Relaxed surfaces of LaGe3 (Cmcm)

Miller indices refer to the conventional cell with roughly a = 4.1 Å, b = 22.6 Å, c = 4.0 Å. A slab's termination, or an adsorbate's site, needn't be the most stable one. Unless it was free, the lattice is the bulk crystal's, which may come from another functional.

A (150) slab (24 Ge and 8 La atoms), relaxed in r2SCAN+rVV10:
32
Lattice="3.9682 0 0 0 15.2422 0 0 0 27.6785" pbc="T T F"
Ge 0.992 12.64 8.493
Ge 2.976 3.659 9.242
La 0.992 9.307 9.158
Ge 0.992 6.375 9.44
La 2.976 14.895 9.436
Ge 2.976 11.62 9.606
Ge 0.992 2.089 9.678
Ge 2.976 7.607 10.792
Ge 0.992 4.571 11.098
Ge 0.992 0.436 11.764
La 0.992 12.256 11.946
Ge 0.992 9.122 12.252
La 2.976 2.705 12.586
Ge 2.976 5.984 12.658
Ge 2.976 14.494 12.722
Ge 2.976 10.504 13.72
Ge 0.992 7.332 13.958
Ge 0.992 3.342 14.956
Ge 0.992 11.853 15.021
La 0.992 15.132 15.092
Ge 2.976 8.714 15.427
La 2.976 5.581 15.732
Ge 2.976 2.158 15.915
Ge 2.976 13.265 16.58
Ge 0.992 10.23 16.886
Ge 2.976 0.505 18.001
Ge 0.992 6.216 18.073
La 0.992 2.942 18.243
Ge 2.976 11.462 18.239
Ge 0.992 14.178 18.437
La 2.976 8.53 18.52
Ge 2.976 5.196 19.186

A (041) slab (24 Ge and 8 La atoms), relaxed in r2SCAN+rVV10:
32
Lattice="4.0996 0 0 2.0498 13.7938 0 0 0 28.7928" pbc="T T F"
Ge 4.1 8.465 8.261
La 2.05 6.26 9.076
Ge 2.05 2.338 9.316
Ge 4.1 3.931 9.652
La 2.05 10.419 9.685
Ge 2.05 13.446 9.79
Ge 4.1 8.22 10.696
Ge 4.1 1.658 11.216
Ge 4.1 12.35 11.177
Ge 4.1 5.817 11.46
La 2.05 3.657 12.473
Ge 2.05 0.379 12.846
Ge 2.05 11.162 12.848
La 2.05 8.01 13.014
Ge 4.1 5.845 13.988
Ge 2.05 13.148 14.321
Ge 4.1 9.969 14.472
Ge 4.1 3.477 14.805
La 2.05 1.313 15.779
Ge 2.05 8.944 15.947
Ge 4.1 11.954 15.945
La 2.05 5.666 16.32
Ge 4.1 3.505 17.333
Ge 4.1 7.665 17.576
Ge 2.05 10.767 17.616
Ge 4.1 1.103 18.097
Ge 4.1 9.671 19.003
Ge 4.1 5.391 19.141
La 4.1 12.698 19.108
Ge 2.05 6.985 19.477
La 2.05 3.063 19.717
Ge 4.1 0.858 20.532

A (152) slab (84 Ge and 28 La atoms), relaxed in r2SCAN+rVV10:
112
Lattice="12.1339 0 0 0.1747 18.2169 0 0 0 27.3186" pbc="T T F"
Ge 8.857 7.562 8.26
Ge 2.505 17.906 8.342
Ge 2.298 8.745 8.372
Ge 9.216 15.24 8.433
La 12.092 16.184 8.402
La 11.867 6.922 8.462
La 3.899 6.164 8.746
Ge 6.528 7.989 8.679
Ge 1.224 13.472 8.758
La 3.92 15.195 8.752
Ge 1.248 4.442 8.944
Ge 9.392 5.078 8.916
Ge 7.18 14.275 9.515
Ge 7.067 5.733 9.697
Ge 9.551 2.725 9.765
Ge 9.661 11.383 9.774
Ge 10.945 13.657 9.752
Ge 9.902 17.598 9.825
La 0.368 1.613 10.048
Ge 3.147 3.482 10.018
La 0.457 10.657 10.041
Ge 3.156 12.514 10.018
La 4.513 0.785 10.296
La 4.604 9.792 10.291
Ge 6.294 16.47 10.344
Ge 10.134 8.663 10.385
Ge 7.255 2.408 10.524
Ge 1.834 7.905 10.622
Ge 7.385 11.494 10.577
Ge 1.981 17.078 10.598
Ge 7.665 8.855 10.883
Ge 10.39 6.084 11.101
Ge 7.785 0.049 11.185
Ge 10.456 15.683 11.384
Ge 3.936 7.083 11.684
Ge 4.048 16.177 11.688
La 1.202 14.354 11.908
Ge 10.788 3.317 12.044
La 5.373 4.352 12.023
La 1.11 5.237 11.973
La 5.484 13.436 12.019
Ge 8.146 14.963 12.016
Ge 10.884 12.246 12.113
Ge 2.504 2.471 12.242
Ge 8.159 5.99 12.154
Ge 2.56 11.607 12.265
Ge 8.379 3.446 12.64
Ge 11.001 9.587 12.695
Ge 11.056 0.792 12.835
Ge 8.498 12.405 12.782
Ge 4.619 1.594 13.3
Ge 4.666 10.714 13.301
Ge 8.698 0.601 13.594
La 1.807 8.913 13.564
La 1.966 17.999 13.596
Ge 11.376 7.187 13.696
La 6.165 8.009 13.691
Ge 8.746 9.753 13.66
Ge 11.514 16.252 13.661
La 6.307 17.096 13.725
Ge 3.33 6.21 13.983
Ge 3.45 15.291 13.993
Ge 9.021 6.961 14.452
Ge 11.763 13.593 14.518
Ge 11.708 4.315 14.602
Ge 9.244 16.408 14.599
Ge 5.443 5.328 15.04
Ge 5.559 14.4 15.028
Ge 11.93 1.798 15.135
La 2.582 3.461 15.247
Ge 9.384 13.758 15.206
La 6.84 2.565 15.304
Ge 9.347 4.468 15.324
Ge 12.114 11.042 15.312
La 2.635 12.571 15.277
La 6.915 11.652 15.389
Ge 4.009 0.715 15.601
Ge 4.065 9.828 15.602
Ge 9.797 10.322 15.921
Ge 9.657 1.62 16.101
Ge 0.135 7.723 16.105
Ge 0.463 17.118 16.385
Ge 6.13 8.925 16.693
Ge 0.733 14.503 16.72
Ge 6.291 18.118 16.66
Ge 0.65 5.361 16.753
Ge 1.808 9.527 16.935
Ge 10.153 17.35 16.928
La 3.419 7.005 16.99
La 3.514 16.223 17.004
La 7.585 6.178 17.248
Ge 4.8 4.322 17.26
Ge 4.963 13.496 17.274
La 7.667 15.353 17.256
Ge 0.975 2.03 17.538
Ge 10.354 8.425 17.489
Ge 9.3 12.346 17.537
Ge 10.504 5.064 17.635
Ge 10.599 14.622 17.556
Ge 0.945 11.722 17.796
Ge 10.771 2.66 18.19
Ge 6.686 3.35 18.337
La 4.04 1.635 18.538
La 4.191 10.808 18.535
Ge 6.891 12.541 18.538
Ge 1.561 18.004 18.607
La 8.207 0.893 18.815
Ge 5.605 8.097 18.949
La 8.153 9.821 18.892
Ge 11.031 10.775 18.878
Ge 5.838 17.276 18.911
Ge 11.191 0.246 19.083

A (111) slab (24 Ge and 8 La atoms), relaxed in r2SCAN+rVV10:
32
Lattice="5.7055 0 0 -1.4728 11.3717 0 0 0 26.6536" pbc="T T F"
Ge 5.223 0.297 8.304
La 2.294 1.485 8.547
Ge 5.138 2.886 8.551
Ge 2.282 7.501 8.934
La -0.609 8.937 9.467
Ge 2.176 10.125 9.478
Ge 1.045 3.788 10.448
Ge 3.591 3.772 10.461
Ge 3.874 6.248 10.677
Ge 0.742 6.268 10.671
Ge 0.888 11.344 11.283
La 5.208 1.138 11.451
La 2.341 8.442 12.346
Ge -0.531 9.648 12.454
Ge 0.937 3.355 13.159
Ge 3.846 3.392 13.158
Ge 0.944 5.835 13.496
Ge 3.853 5.873 13.494
Ge 3.848 10.951 14.199
La 2.449 0.785 14.308
La -0.418 8.089 15.202
Ge 2.429 9.255 15.37
Ge 0.916 2.979 15.977
Ge 4.048 2.959 15.982
Ge 3.745 5.439 16.206
Ge 1.199 5.455 16.192
La 5.399 0.29 17.187
Ge 1.141 10.474 17.176
Ge 2.508 1.726 17.719
Ge -0.348 6.341 18.102
La 2.496 7.742 18.107
Ge -0.433 8.93 18.35

A (281) slab (42 Ge and 14 La atoms), relaxed in r2SCAN+rVV10 with the first 22 atoms held:
56
Lattice="8.9326 0 0 0.7034 13.4294 0 0 0 25.8106" pbc="T T F"
Ge 6.407 9.946 11.073
La 7.348 6.931 11.294
Ge 8.289 3.662 11.351
Ge 1.119 5.415 11.399
La 2.059 2.147 11.457
Ge 3.704 12.561 11.677
Ge 9.111 9.503 11.871
Ge 6.407 12.016 12.41
Ge 2.882 8.958 12.603
La 3.822 5.943 12.824
Ge 4.763 2.674 12.881
Ge 6.526 4.428 12.929
La 7.466 1.159 12.987
Ge 9.111 11.573 13.207
Ge 5.585 8.515 13.401
Ge 2.882 11.028 13.94
Ge 8.289 7.97 14.133
Ge 1.237 1.686 14.411
La 0.297 4.955 14.354
La 3.941 0.171 14.517
Ge 3 3.44 14.459
Ge 5.585 10.585 14.737
Ge 8.213 7.251 8.221
Ge 4.805 11.841 8.228
Ge 6.37 5.699 8.305
La 5.728 9.035 8.284
La 9.078 4.383 8.412
Ge 1.198 0.185 8.456
Ge 7.35 11.474 9.106
Ge 1.015 11.245 9.264
Ge 3.666 0.504 9.433
Ge 8.236 1.574 9.519
Ge 2.811 4.803 9.654
La 1.826 8.074 9.711
Ge 4.579 6.561 9.783
La 5.481 3.23 9.913
Ge 6.23 0.134 10.304
Ge 3.818 10.449 10.358
Ge 1.106 12.949 11.066
Ge 1.953 7.582 14.745
Ge 5.059 6.968 15.506
Ge 8.174 10.082 15.452
La 5.808 3.872 15.897
Ge 6.71 0.54 16.028
La 1.234 12.457 16.1
Ge 8.478 2.299 16.157
Ge 3.053 5.528 16.292
Ge 7.622 6.598 16.377
Ge 2.045 9.286 16.547
Ge 4.642 9.057 16.705
La 2.211 2.718 17.398
Ge 1.158 6.916 17.355
Ge 4.919 1.403 17.505
La 6.264 11.496 17.526
Ge 7.188 8.691 17.582
Ge 3.78 13.28 17.589

A (140) slab (42 Ge and 14 La atoms), relaxed in r2SCAN+rVV10 with the first 24 atoms held:
56
Lattice="3.9682 0 0 0 27.8933 0 0 0 27.4919" pbc="T T F"
Ge 0.992 4.893 11.346
Ge 2.976 18.791 11.381
La 0.992 8.05 11.585
Ge 0.992 11.452 11.647
Ge 2.976 10.239 12.528
La 2.976 13.64 12.59
Ge 0.992 2.9 12.794
Ge 2.976 16.798 12.83
Ge 2.976 6.049 13.039
Ge 0.992 20.045 13.004
La 0.992 23.202 13.243
Ge 0.992 26.603 13.305
La 2.976 0.899 14.249
Ge 2.976 25.391 14.187
Ge 2.976 4.056 14.488
Ge 0.992 18.051 14.453
Ge 0.992 7.303 14.662
Ge 2.976 21.201 14.697
La 0.992 10.46 14.901
Ge 0.992 13.862 14.963
Ge 2.976 12.649 15.845
La 2.976 16.05 15.907
Ge 0.992 5.31 16.111
Ge 2.976 19.208 16.146
Ge 0.992 8.75 8.129
La 0.992 5.45 8.33
Ge 0.992 2.479 8.459
Ge 2.976 7.648 9.174
La 2.976 10.879 9.265
Ge 2.976 14.797 9.351
Ge 0.992 13.249 9.633
Ge 0.992 0.478 9.814
Ge 2.976 3.694 9.815
Ge 0.992 17.677 9.894
Ge 0.992 23.944 9.858
La 0.992 20.632 9.964
Ge 2.976 22.809 10.837
La 2.976 26.164 10.878
Ge 2.976 1.572 11.108
Ge 0.992 15.671 11.309
Ge 2.976 8.429 16.183
Ge 0.992 22.529 16.384
La 0.992 25.831 16.614
Ge 0.992 1.292 16.655
La 2.976 3.469 17.527
Ge 2.976 0.157 17.634
Ge 2.976 6.424 17.598
Ge 0.992 20.407 17.677
Ge 2.976 23.623 17.678
Ge 2.976 10.852 17.859
Ge 0.992 9.304 18.141
La 0.992 13.222 18.227
Ge 0.992 16.453 18.318
Ge 2.976 21.622 19.033
La 2.976 18.651 19.161
Ge 2.976 15.351 19.363

A (172) slab (42 Ge and 14 La atoms), relaxed in r2SCAN+rVV10:
56
Lattice="9.1089 0 0 -3.8065 12.8979 0 0 0 26.133" pbc="T T F"
Ge 5.792 3.761 7.984
La -0.689 5.247 8.177
La 7.666 1.224 8.488
Ge 3.264 11.176 8.626
Ge 1.055 2.789 8.7
Ge 0.186 9.496 8.733
Ge -3.285 11.686 9.219
Ge -1.719 7.966 9.441
Ge 1.998 4.854 9.505
Ge 2.832 8.926 9.456
La 4.708 6.285 9.676
Ge -0.778 11.871 9.757
La 3.856 2.088 9.927
Ge 5.379 9.458 10.222
Ge 6.621 3.612 10.273
Ge 2.08 12.612 10.556
Ge -1.635 5.796 11.123
La 1.05 7.258 11.312
Ge -0.601 9.876 11.294
Ge 4.697 12.882 11.29
Ge 2.071 10.321 11.549
La 0.23 2.994 11.694
Ge 2.913 4.502 11.815
Ge 2.153 0.385 11.952
Ge 4.732 10.729 12.502
Ge 3.78 6.708 12.633
Ge 4.783 0.853 12.726
La 6.493 8.191 12.934
La 5.607 3.927 13.199
Ge -1.791 11.264 13.407
Ge -0.788 5.41 13.5
Ge 7.369 1.388 13.631
Ge 0.839 11.732 14.181
Ge 0.079 7.615 14.318
La 2.762 9.123 14.439
Ge 0.921 1.796 14.584
Ge 3.593 2.241 14.839
La 1.942 4.86 14.821
Ge 3.597 12.133 14.843
Ge 4.627 6.321 15.01
Ge -2.895 12.403 15.577
Ge 6.722 2.659 15.911
Ge 5.48 8.505 15.86
La -0.864 10.029 16.206
Ge 3.77 0.246 16.376
La -1.716 5.832 16.457
Ge 0.993 7.263 16.628
Ge 0.16 3.191 16.677
Ge 4.711 4.151 16.692
Ge 6.277 0.432 16.914
Ge 2.806 2.621 17.4
Ge 1.937 9.328 17.433
Ge -0.272 0.941 17.507
La 4.435 10.894 17.645
La 3.681 6.87 17.956
Ge 6.308 8.356 18.149

A (130) slab (18 Ge and 6 La atoms), relaxed in r2SCAN+rVV10:
24
Lattice="3.9682 0 0 0 12.8491 0 0 0 25.847" pbc="T T F"
Ge 0.992 11.865 8.294
La 0.992 2.013 8.526
Ge 0.992 5.304 8.744
Ge 0.992 9.735 9.427
Ge 2.976 4.085 9.642
Ge 2.976 0.07 9.735
La 2.976 7.367 10.094
Ge 2.976 10.685 10.795
Ge 0.992 1.058 11.493
La 0.992 4.168 12.04
Ge 0.992 7.518 12.522
Ge 0.992 11.798 12.738
Ge 2.976 1.935 13.109
Ge 2.976 6.216 13.325
La 2.976 9.565 13.807
Ge 2.976 12.676 14.354
Ge 0.992 3.049 15.052
La 0.992 6.367 15.753
Ge 0.992 0.814 16.112
Ge 0.992 9.649 16.205
Ge 2.976 3.999 16.42
Ge 2.976 8.43 17.103
La 2.976 11.721 17.321
Ge 2.976 1.868 17.553

A (1 11 1) slab (42 Ge and 14 La atoms), relaxed in r2SCAN+rVV10:
56
Lattice="5.7055 0 0 0.9155 19.3185 0 0 0 26.9115" pbc="T T F"
Ge 2.213 11.032 8.249
La 2.237 0.791 8.254
Ge 5.084 11.446 8.28
Ge 4.694 14.174 8.553
Ge 5.063 1.252 8.898
La 0.796 6.277 8.964
Ge 0.868 3.23 9.292
Ge 3.643 7.019 9.699
Ge 2.034 9.058 9.837
Ge 5.158 9.138 9.778
La 6.127 17.441 9.784
Ge 0.989 14.392 9.94
Ge 2.31 12.204 10.441
La 3.701 3.812 10.479
Ge 3.27 18.049 10.538
Ge 4.869 12.44 10.572
Ge 3.776 0.723 11.034
La 3.501 15.025 11.555
Ge 2.14 6.169 11.784
Ge 5.237 6.2 11.751
La 0.908 1.435 12.001
Ge 5.109 9.962 12.122
Ge 2.21 10.084 12.083
Ge 6.327 15.653 12.373
Ge 1.947 17.728 12.682
Ge 2.244 3.958 13.227
La 0.735 12.618 13.247
Ge 5.23 3.887 13.285
Ge 5.079 7.779 13.627
Ge 2.361 7.708 13.685
La 4.784 18.366 13.665
Ge 3.572 13.256 14.229
Ge 4.899 15.331 14.538
Ge 2.394 1.581 14.829
Ge 5.201 1.703 14.789
La 3.696 10.231 14.91
Ge 2.464 5.496 15.127
Ge 5.073 5.465 15.16
La 2.018 15.959 15.356
Ge 0.828 10.942 15.877
Ge 6.356 18.544 16.34
La 0.903 7.854 16.433
Ge 2.249 12.935 16.373
Ge 3.21 18.78 16.471
Ge 4.531 16.591 16.971
Ge 5.152 2.527 17.133
Ge 2.57 2.607 17.075
La 5.099 13.543 17.128
Ge 0.962 4.646 17.213
Ge 3.736 8.435 17.619
La 3.808 5.388 17.947
Ge 5.247 10.414 18.014
Ge 0.825 16.81 18.358
Ge 5.226 0.22 18.632
Ge 2.391 0.634 18.662
La 2.367 10.875 18.658

A (171) slab (30 Ge and 10 La atoms), relaxed in r2SCAN+rVV10:
40
Lattice="5.7055 0 0 1.1012 15.0622 0 0 0 26.3928" pbc="T T F"
La 0.85 9.044 8.714
Ge 2.351 12.077 8.67
Ge 1.815 14.66 8.66
Ge 4.924 11.769 8.809
La 2.273 3.085 9.234
Ge 3.704 9.619 9.473
Ge 5.12 3.891 9.833
Ge 0.915 5.895 9.753
Ge 2.768 0.078 9.955
La 3.73 6.687 10.722
Ge 5.217 13.085 10.896
Ge 2.115 13.214 10.914
La 5.337 0.981 11.391
Ge 2.104 9.415 11.504
Ge 5.284 9.366 11.532
Ge 3.812 3.84 12.029
Ge 2.446 1.782 12.067
La 0.937 4.7 12.816
Ge 5.025 11.301 13.047
Ge 2.412 11.225 13.139
Ge 5.284 7.439 13.346
Ge 2.192 7.515 13.254
La 3.667 14.04 13.577
Ge 1.057 1.896 14.326
Ge 6.498 14.9 14.363
Ge 2.5 9.325 14.888
Ge 5.026 9.374 14.861
La 3.872 2.697 15.002
Ge 2.49 5.526 15.479
Ge 5.093 5.655 15.497
La 6.579 12.053 15.671
Ge 0.735 3.599 16.438
Ge 3.689 12.845 16.64
Ge 5.19 14.849 16.56
Ge 0.9 9.12 16.919
La 1.23 0.592 17.159
Ge 5.386 6.971 17.583
Ge 2.789 4.08 17.733
Ge 2.253 6.663 17.723
La 3.754 9.696 17.679

A (061) slab (24 Ge and 8 La atoms), relaxed in r2SCAN+rVV10:
32
Lattice="4.0996 0 0 2.0498 16.4013 0 0 0 26.091" pbc="T T F"
La 2.05 11.36 8.418
Ge 4.1 6.742 8.845
Ge 4.1 9.172 8.775
Ge 2.05 14.354 8.941
Ge 2.05 0.648 8.958
La 2.05 4.487 9.481
Ge 4.1 2.108 9.583
Ge 4.099 13.006 10.068
Ge 2.049 16.034 10.759
La 2.05 8.433 10.952
Ge 4.1 6.1 11.359
Ge 2.051 11.517 11.504
Ge 4.098 3.64 11.742
Ge 4.1 14.513 12.023
La 2.05 1.371 12.383
Ge 4.1 10.08 12.789
Ge 2.049 13.202 13.302
La 2.05 5.51 13.708
Ge 2.05 8.769 14.068
Ge 4.101 3.241 14.349
Ge 4.098 11.765 14.587
Ge 4.099 0.781 14.732
La 4.099 14.849 15.139
Ge 4.1 7.248 15.332
Ge 2.05 10.276 16.023
Ge 4.099 4.772 16.508
La 2.05 2.393 16.61
Ge 2.049 6.232 17.133
Ge 4.099 8.928 17.15
Ge 4.1 0.138 17.246
Ge 2.05 14.11 17.316
La 4.099 11.922 17.673

A (190) slab (30 Ge and 10 La atoms), relaxed in r2SCAN+rVV10 with the first 16 atoms held:
40
Lattice="3.9682 0 0 0 21.6243 0 0 0 25.4744" pbc="T T F"
Ge 2.976 6.891 11.14
Ge 2.976 11.674 11.177
La 0.992 16.461 11.206
Ge 2.976 18.844 11.238
Ge 0.992 1.5 12.098
La 2.976 3.883 12.13
Ge 0.992 8.671 12.159
Ge 0.992 13.454 12.195
Ge 2.976 10.388 13.279
Ge 2.976 15.171 13.316
La 0.992 19.959 13.345
Ge 2.976 0.718 13.377
Ge 0.992 4.997 14.237
La 2.976 7.38 14.269
Ge 0.992 12.168 14.297
Ge 0.992 16.951 14.334
Ge 0.992 15.755 7.774
Ge 0.992 6.746 8.011
La 2.976 18.017 8.101
Ge 2.976 4.04 8.427
Ge 2.976 8.187 9.063
La 0.992 12.758 9.18
Ge 2.976 15.098 9.16
Ge 0.992 2.75 9.431
Ge 0.992 19.583 9.841
Ge 0.992 9.777 9.94
La 2.976 0.353 10.077
Ge 0.992 5.332 10.114
La 0.992 1.864 15.397
Ge 2.976 18.509 15.36
Ge 2.976 14.064 15.535
Ge 2.976 4.259 15.634
Ge 2.976 21.091 16.044
Ge 0.992 8.743 16.314
La 2.976 11.083 16.295
Ge 0.992 15.654 16.411
Ge 0.992 19.802 17.047
La 0.992 5.824 17.374
Ge 2.976 17.096 17.463
Ge 2.976 8.087 17.7

A (1 13 0) slab (42 Ge and 14 La atoms), relaxed in r2SCAN+rVV10 with the first 18 atoms held:
56
Lattice="3.9682 0 0 0 28.937 0 0 0 27.2516" pbc="T T F"
Ge 0.992 8.034 11.936
Ge 2.976 14.634 12.119
La 2.976 3.294 12.615
Ge 2.976 25.51 12.718
Ge 2.976 9.898 12.79
Ge 0.992 0.933 12.935
Ge 0.992 16.545 12.863
La 0.992 23.149 13.038
Ge 0.992 11.809 13.534
Ge 2.976 18.409 13.718
La 2.976 7.07 14.213
Ge 2.976 0.348 14.316
Ge 2.976 13.673 14.388
Ge 0.992 4.708 14.534
Ge 0.992 20.32 14.461
La 0.992 26.924 14.637
Ge 0.992 15.584 15.132
Ge 2.976 22.184 15.316
Ge 0.992 18.077 8.122
La 2.976 20.37 8.084
Ge 0.992 5.805 8.235
Ge 2.976 2.943 8.976
Ge 2.976 7.285 9.07
Ge 0.992 9.021 9.624
Ge 2.976 17.663 9.607
Ge 0.992 22.17 9.565
La 2.976 24.465 9.678
La 0.992 15.361 9.95
Ge 0.992 1.781 10.097
Ge 0.992 4.472 10.403
Ge 2.976 10.969 10.551
Ge 2.976 21.648 11.052
La 2.976 28.471 11.108
Ge 0.992 12.603 11.224
Ge 2.976 6.244 11.307
Ge 0.992 26.095 11.275
La 0.992 19.291 11.427
La 2.976 10.927 15.824
Ge 0.992 23.974 15.945
Ge 2.976 4.123 15.977
Ge 2.976 17.616 16.028
La 0.992 1.747 16.143
Ge 0.992 8.57 16.2
Ge 0.992 19.249 16.7
Ge 2.976 25.746 16.849
Ge 2.976 28.437 17.154
La 2.976 14.857 17.302
La 0.992 5.753 17.573
Ge 0.992 12.555 17.644
Ge 2.976 21.197 17.627
Ge 2.976 8.048 17.686
Ge 0.992 22.933 18.182
Ge 0.992 27.275 18.275
Ge 2.976 24.413 19.016
Ge 2.976 12.141 19.129
La 0.992 9.849 19.167

A (0 10 1) slab (36 Ge and 12 La atoms), relaxed in r2SCAN+rVV10 with the first 16 atoms held:
48
Lattice="4.0996 0 0 2.0498 22.8242 0 0 0 26.5564" pbc="T T F"
Ge 2.05 15.532 11.743
Ge 2.05 20.2 11.924
La 2.05 2.018 12.06
Ge 4.1 4.344 12.136
Ge 4.1 6.81 12.459
La 2.05 9.135 12.535
Ge 4.1 13.778 12.671
Ge 4.1 18.445 12.852
Ge 2.05 12.083 13.704
Ge 2.05 16.75 13.885
La 4.1 21.393 14.021
Ge 4.1 0.894 14.098
Ge 4.1 3.36 14.42
La 2.05 5.686 14.496
Ge 4.1 10.328 14.633
Ge 4.1 14.996 14.813
Ge 2.05 21.99 7.932
Ge 4.1 11.557 8.163
La 2.05 9.346 8.314
Ge 2.05 2.123 8.54
Ge 4.1 13.942 8.659
La 2.05 16.123 8.684
Ge 4.1 20.644 8.928
Ge 4.1 3.353 9.492
Ge 2.05 19.107 9.674
Ge 4.1 0.653 10.011
Ge 4.1 7.844 10.077
La 2.05 5.562 10.18
Ge 4.1 10.31 10.459
La 2.05 12.64 10.578
Ge 4.1 17.02 10.852
Ge 4.1 21.842 11.049
Ge 2.05 8.686 15.508
Ge 2.05 13.508 15.705
La 4.1 17.888 15.978
Ge 2.05 20.218 16.098
La 2.05 2.142 16.377
Ge 4.1 7.051 16.545
Ge 2.05 22.684 16.479
Ge 4.1 11.421 16.883
Ge 4.1 4.351 17.065
Ge 2.05 9.884 17.628
La 4.1 14.406 17.872
Ge 2.05 16.587 17.898
Ge 2.05 5.581 18.017
La 4.1 21.182 18.242
Ge 2.05 18.971 18.393
Ge 4.1 8.538 18.625

A (1 13 1) slab (48 Ge and 16 La atoms), relaxed in r2SCAN+rVV10:
64
Lattice="5.7055 0 0 -2.0302 21.6969 0 0 0 27.152" pbc="T T F"
Ge 3.935 2.24 7.758
La 3.535 9.415 8.022
Ge 0.654 9.828 8.705
Ge 3.45 19.624 8.738
Ge 0.575 19.671 8.791
Ge 2.156 11.77 9.206
La 2.089 14.827 9.152
Ge 5.501 1.302 9.374
Ge 2.335 1.359 9.37
La 0.827 6.697 9.384
Ge 0.97 3.6 9.525
Ge -0.768 15.548 9.861
Ge 3.669 7.178 10.137
Ge 0.781 17.57 10.193
Ge 3.349 17.569 10.215
La -0.725 12.276 10.453
La 3.814 4.048 10.802
Ge -0.648 9.154 10.795
Ge 3.341 20.888 10.915
Ge 0.585 20.935 10.975
Ge 0.942 4.728 11.845
La 2.193 9.8 11.798
Ge 0.774 14.503 11.938
Ge 3.487 14.491 11.934
Ge 2.342 6.724 12.248
La 1.084 1.61 12.358
Ge 0.582 18.334 12.52
Ge 3.57 18.342 12.553
Ge 3.936 2.201 13.283
La -0.539 7.299 13.329
Ge 0.658 12.094 13.274
Ge 3.719 12.095 13.298
La 2.011 20.815 13.823
Ge 5.273 4.217 13.868
Ge 0.814 16.02 13.878
Ge 3.46 16.019 13.854
Ge 0.891 9.78 14.632
Ge 3.608 9.772 14.599
La 2.419 4.808 14.794
Ge -0.869 21.391 14.904
Ge 0.699 13.611 15.214
Ge 3.691 13.623 15.218
Ge 2.561 1.689 15.307
La -0.72 18.315 15.354
Ge 0.887 7.18 16.177
Ge 3.837 7.226 16.237
La 5.395 2.37 16.35
Ge 2.12 18.961 16.357
La 2.197 15.838 16.699
Ge 3.829 10.545 16.937
Ge 0.692 10.544 16.959
Ge 3.509 20.936 17.015
Ge 2.241 12.567 17.291
Ge 2.533 2.817 17.627
Ge 1.168 5.059 17.782
Ge 3.708 5.115 17.778
La 0.646 21.417 17.768
Ge -0.683 16.344 17.946
La -0.616 13.288 18
Ge 0.897 8.444 18.361
Ge 3.729 8.49 18.414
Ge 0.818 18.286 18.447
La 3.644 18.699 19.13
Ge 5.273 4.178 19.394

A (170) slab (30 Ge and 10 La atoms), relaxed in r2SCAN+rVV10 with the first 14 atoms held:
40
Lattice="3.9682 0 0 0 18.2527 0 0 0 27.9907" pbc="T T F"
Ge 0.992 8.573 11.851
Ge 2.976 5.401 12.569
Ge 0.992 18.188 12.888
La 2.976 2.298 13.199
Ge 2.976 10.147 13.166
Ge 0.992 7.05 13.789
La 0.992 14.898 13.755
Ge 2.976 17.261 14.066
Ge 0.992 11.795 14.385
Ge 2.976 8.624 15.103
Ge 0.992 3.158 15.422
La 2.976 5.521 15.733
Ge 2.976 13.37 15.7
La 0.992 18.121 16.289
Ge 0.992 11.327 7.729
Ge 2.976 5.268 8.056
La 2.976 13.55 8.252
La 0.992 8.131 8.645
Ge 2.976 2.863 8.808
Ge 2.976 10.502 9.03
Ge 0.992 5.397 9.67
Ge 0.992 1.8 9.958
Ge 0.992 15.007 10.124
La 2.976 17.359 10.724
Ge 2.976 7.109 10.769
La 0.992 11.621 11.181
Ge 2.976 14.09 11.402
Ge 0.992 3.941 11.556
Ge 0.992 10.216 16.274
Ge 2.976 2.255 16.66
Ge 0.992 14.897 16.847
Ge 2.976 11.749 17.513
Ge 0.992 6.568 17.918
La 2.976 8.867 18.197
La 0.992 3.423 18.72
Ge 0.992 13.334 18.887
Ge 2.976 14.988 18.896
Ge 2.976 17.416 18.931
Ge 2.976 5.741 19.2
Ge 0.992 0.432 19.505
